Relaxed structures: I4/mcm SrS2(112) on Fm-3m CrN(100)

1 cell of SrS2(112) on 3 of CrN(100), with [11-1] along [01-1]; the film is strained by +3.8% and +0.1% in the plane and −0.8% along its normal. The learned potential PET-MAD placed the film on the substrate, for up to three pairs of terminations. DFT then relaxed up to 6 Å on each side of the interface, with the rest of the substrate held and the rest of the film rigid, and the same atoms of each slab alone.

The interface (66 Cr, 66 N, 28 S and 14 Sr atoms), relaxed in r2SCAN+rVV10:
174
Lattice="0 5.7655 0 -8.9559 0 0 0 0 56" pbc="T T F"
N -7.463 0.397 7.348
N -4.478 0.397 7.348
N -1.493 0.397 7.348
Cr -5.971 1.839 7.348
Cr -2.985 1.839 7.348
Cr 0 1.839 7.348
N -7.463 3.28 7.348
N -4.478 3.28 7.348
N -1.493 3.28 7.348
Cr -5.971 4.721 7.348
Cr -2.985 4.721 7.348
Cr 0 4.721 7.348
Cr -7.463 0.502 9.42
Cr -4.478 0.502 9.42
Cr -1.493 0.502 9.42
N -5.971 1.943 9.42
N -2.985 1.943 9.42
N 0 1.943 9.42
Cr -7.463 3.385 9.42
Cr -4.478 3.385 9.42
Cr -1.493 3.385 9.42
N -5.971 4.826 9.42
N -2.985 4.826 9.42
N 0 4.826 9.42
N -7.463 0.606 11.493
N -4.478 0.606 11.493
N -1.493 0.606 11.493
Cr -5.971 2.048 11.493
Cr -2.985 2.048 11.493
Cr 0 2.048 11.493
N -7.463 3.489 11.493
N -4.478 3.489 11.493
N -1.493 3.489 11.493
Cr -5.971 4.93 11.493
Cr -2.985 4.93 11.493
Cr 0 4.93 11.493
Cr -7.463 0.711 13.565
Cr -4.478 0.711 13.565
Cr -1.493 0.711 13.565
N -5.971 2.152 13.565
N -2.985 2.152 13.565
N 0 2.152 13.565
Cr -7.463 3.593 13.565
Cr -4.478 3.593 13.565
Cr -1.493 3.593 13.565
N -5.971 5.035 13.565
N -2.985 5.035 13.565
N 0 5.035 13.565
N -7.463 0.815 15.637
N -4.478 0.815 15.637
N -1.493 0.815 15.637
Cr -5.971 2.256 15.637
Cr -2.985 2.256 15.637
Cr 0 2.256 15.637
N -7.463 3.698 15.637
N -4.478 3.698 15.637
N -1.493 3.698 15.637
Cr -5.971 5.139 15.637
Cr -2.985 5.139 15.637
Cr 0 5.139 15.637
Cr -7.463 0.919 17.71
Cr -4.478 0.919 17.71
Cr -1.493 0.919 17.71
N -5.971 2.361 17.71
N -2.985 2.361 17.71
N 0 2.361 17.71
Cr -7.463 3.802 17.71
Cr -4.478 3.802 17.71
Cr -1.493 3.802 17.71
N -5.971 5.244 17.71
N -2.985 5.244 17.71
N 0 5.244 17.71
N -7.463 1.024 19.782
N -4.478 1.024 19.782
N -1.493 1.024 19.782
Cr -5.971 2.465 19.782
Cr -2.985 2.465 19.782
Cr 0 2.465 19.782
N -7.463 3.906 19.782
N -4.478 3.906 19.782
N -1.493 3.906 19.782
Cr -5.971 5.348 19.782
Cr -2.985 5.348 19.782
Cr 0 5.348 19.782
Cr -7.463 1.128 21.855
Cr -4.478 1.128 21.855
Cr -1.493 1.128 21.855
N -5.971 2.57 21.855
N -2.985 2.57 21.855
N 0 2.57 21.855
Cr -7.463 4.011 21.855
Cr -4.478 4.011 21.855
Cr -1.493 4.011 21.855
N -5.971 5.452 21.855
N -2.985 5.452 21.855
N 0 5.452 21.855
N -7.463 1.238 23.877
N -4.477 1.233 23.901
N -1.494 1.233 23.901
Cr -5.966 2.675 23.919
Cr -2.985 2.675 23.932
Cr -0.005 2.675 23.919
N -7.463 4.116 23.926
N -4.477 4.117 23.926
N -1.493 4.117 23.926
Cr -5.965 5.565 23.898
Cr -2.985 5.562 23.911
Cr -0.006 5.565 23.898
Cr -7.463 1.382 25.929
Cr -4.472 1.363 25.992
Cr -1.498 1.363 25.992
N -5.964 2.787 26.01
N -2.985 2.778 26.005
N -0.006 2.787 26.009
Cr -7.463 4.23 25.987
Cr -4.475 4.222 26.016
Cr -1.496 4.222 26.016
N -5.968 5.643 25.978
N -2.985 5.641 26.025
N -0.003 5.643 25.978
Cr -8.928 0.071 27.903
Cr -5.999 0.071 27.903
N -7.463 1.444 27.882
Cr -2.985 0.04 27.99
N -4.478 1.438 27.998
N -1.491 1.438 27.998
Cr -8.933 2.834 28.075
Cr -5.994 2.834 28.075
Cr -2.985 2.874 28.113
N -7.464 4.358 28.119
N -4.513 4.356 28.123
N -1.46 4.356 28.123
S -2.984 2.915 30.495
S -8.521 2.1 30.58
S -6.401 2.1 30.581
Sr -5.199 4.817 30.734
Sr -0.769 4.816 30.735
S -2.985 1.067 31.463
S -7.461 5.386 32.787
Sr -5.203 1.659 33.527
Sr -0.761 1.656 33.526
S -4.045 4.528 33.605
S -1.923 4.525 33.609
S -7.461 3.779 34.173
S -2.978 2.104 35.689
S -8.524 1.283 36.37
S -6.405 1.319 36.378
Sr -5.232 4.192 36.37
Sr -0.74 4.18 36.377
S -2.995 0.5 37.059
S -7.456 4.635 38.524
Sr -5.218 0.946 39.212
Sr -0.754 0.958 39.205
S -4.046 3.814 39.205
S -1.927 3.85 39.213
S -7.473 3.031 39.895
S -2.978 1.401 41.359
S -8.524 0.58 42.041
S -6.405 0.616 42.048
Sr -5.232 3.489 42.041
Sr -0.74 3.477 42.047
S -2.995 5.562 42.73
S -7.467 3.925 44.179
Sr -5.235 0.217 44.892
Sr -0.747 0.213 44.893
S -4.048 3.084 44.863
S -1.934 3.079 44.866
S -7.466 2.34 45.578
S -2.991 0.548 47.072
Sr -5.19 2.822 47.622
Sr -0.794 2.818 47.625
S -8.534 5.648 47.73
S -6.409 5.649 47.726
S -2.99 4.668 48.396

The strained slab of I4/mcm SrS2(112) alone (28 S and 14 Sr atoms), relaxed in r2SCAN+rVV10:
42
Lattice="0 5.7655 0 -8.9559 0 0 0 0 32" pbc="T T F"
S -2.984 3.086 6.837
S -8.529 2.105 7.494
S -6.397 2.105 7.498
Sr -5.187 4.93 7.587
Sr -0.782 4.929 7.589
S -2.985 1.411 8.14
S -7.462 5.409 9.621
Sr -5.226 1.771 10.31
Sr -0.74 1.768 10.309
S -4.043 4.668 10.35
S -1.926 4.665 10.355
S -7.462 3.827 11.029
S -2.979 2.19 12.481
S -8.525 1.369 13.162
S -6.406 1.405 13.17
Sr -5.233 4.279 13.162
Sr -0.741 4.266 13.169
S -2.996 0.586 13.851
S -7.457 4.721 15.316
Sr -5.219 1.032 16.004
Sr -0.755 1.044 15.998
S -4.047 3.901 15.997
S -1.928 3.937 16.005
S -7.474 3.118 16.687
S -2.979 1.487 18.151
S -8.525 0.666 18.833
S -6.406 0.702 18.84
Sr -5.233 3.576 18.833
Sr -0.741 3.563 18.839
S -2.996 5.649 19.522
S -7.468 4.012 20.971
Sr -5.235 0.304 21.684
Sr -0.748 0.3 21.685
S -4.049 3.171 21.655
S -1.935 3.165 21.658
S -7.467 2.426 22.37
S -2.992 0.634 23.864
Sr -5.191 2.909 24.414
Sr -0.795 2.904 24.417
S -8.535 5.735 24.523
S -6.41 5.735 24.518
S -2.99 4.754 25.189
